Relaxed structures: Fm-3m ZrO2(111) on F-43m GaN(110)

5 cells of ZrO2(111) on 4 of GaN(110), with [1-21] along [1-10]; the film is strained by +2.2% and +0.1% in the plane and −1.0% along its normal. The learned potential PET-MAD placed the film on the substrate, for up to three pairs of terminations. DFT then relaxed up to 6 Å on each side of the interface, with the rest of the substrate held and the rest of the film rigid, and the same atoms of each slab alone.

The strained slab of Fm-3m ZrO2(111) alone (70 O and 35 Zr atoms), relaxed in r2SCAN+rVV10:
105
Lattice="-6.359 0 0 -3.1795 -8.993 0 0 0 32" pbc="T T F"
O -2.767 -7.698 6.586
O -6.076 -5.854 6.587
O -2.908 -4.123 6.585
O -5.938 -2.28 6.585
O -2.958 -0.492 6.563
Zr -8.23 -5.884 7.337
Zr -5.048 -4.09 7.33
Zr -5.016 -0.491 7.295
Zr -5.088 -7.686 7.403
Zr -1.913 -2.288 7.405
O -0.839 -0.495 8.026
O -7.068 -7.662 8.111
O -3.968 -5.94 8.062
O -7.155 -4.038 8.057
O -3.886 -2.311 8.116
O -5.082 -0.49 9.432
O -5.012 -7.702 9.524
O -8.231 -5.869 9.461
O -5.056 -4.107 9.457
O -1.83 -2.276 9.528
Zr -7.166 -7.689 10.223
Zr -3.972 -5.884 10.197
Zr -7.149 -4.091 10.195
Zr -3.986 -2.287 10.225
Zr -0.776 -0.491 10.186
O -2.892 -7.68 10.929
O -6.109 -5.891 10.917
O -2.934 -4.086 10.917
O -6.069 -2.295 10.929
O -2.961 -0.491 10.916
O -7.186 -7.686 12.395
O -4.006 -5.887 12.395
O -7.186 -4.088 12.395
O -4.006 -2.29 12.395
O -0.827 -0.491 12.395
Zr -2.943 -7.686 13.114
Zr -6.122 -5.887 13.114
Zr -2.943 -4.088 13.114
Zr -6.122 -2.29 13.114
Zr -2.943 -0.491 13.114
O -5.059 -7.686 13.832
O -8.239 -5.887 13.832
O -5.059 -4.089 13.832
O -1.88 -2.29 13.832
O -5.059 -0.491 13.832
O -2.947 -7.686 15.299
O -6.126 -5.887 15.299
O -2.947 -4.088 15.299
O -6.126 -2.29 15.299
O -2.947 -0.491 15.299
Zr -5.062 -7.686 16.017
Zr -8.242 -5.887 16.017
Zr -5.062 -4.088 16.017
Zr -1.883 -2.29 16.017
Zr -5.062 -0.491 16.017
O -7.179 -7.686 16.736
O -3.999 -5.887 16.736
O -7.179 -4.089 16.736
O -3.999 -2.29 16.736
O -0.82 -0.491 16.736
O -5.066 -7.686 18.203
O -8.246 -5.887 18.203
O -5.066 -4.088 18.203
O -1.887 -2.29 18.203
O -5.066 -0.491 18.203
Zr -7.182 -7.686 18.921
Zr -4.003 -5.887 18.921
Zr -7.182 -4.088 18.921
Zr -4.003 -2.29 18.921
Zr -0.823 -0.491 18.921
O -2.939 -7.686 19.639
O -6.119 -5.887 19.639
O -2.939 -4.089 19.639
O -6.119 -2.29 19.639
O -2.939 -0.491 19.639
O -7.204 -7.687 21.108
O -4.025 -5.888 21.108
O -7.204 -4.09 21.108
O -4.025 -2.291 21.108
O -0.845 -0.492 21.108
Zr -2.968 -7.688 21.82
Zr -6.147 -5.889 21.82
Zr -2.968 -4.091 21.82
Zr -6.147 -2.292 21.82
Zr -2.968 -0.493 21.82
O -5.084 -7.687 22.551
O -8.263 -5.888 22.551
O -5.084 -4.09 22.551
O -1.904 -2.291 22.551
O -5.084 -0.493 22.551
O -3.005 -7.686 23.955
O -6.184 -5.887 23.955
O -3.005 -4.088 23.955
O -6.184 -2.29 23.955
O -3.005 -0.491 23.955
Zr -5.042 -7.69 24.678
Zr -8.222 -5.892 24.678
Zr -5.042 -4.093 24.678
Zr -1.863 -2.295 24.678
Zr -5.042 -0.496 24.678
O -7.276 -7.685 25.456
O -4.096 -5.887 25.456
O -7.276 -4.088 25.456
O -4.096 -2.289 25.456
O -0.917 -0.491 25.456
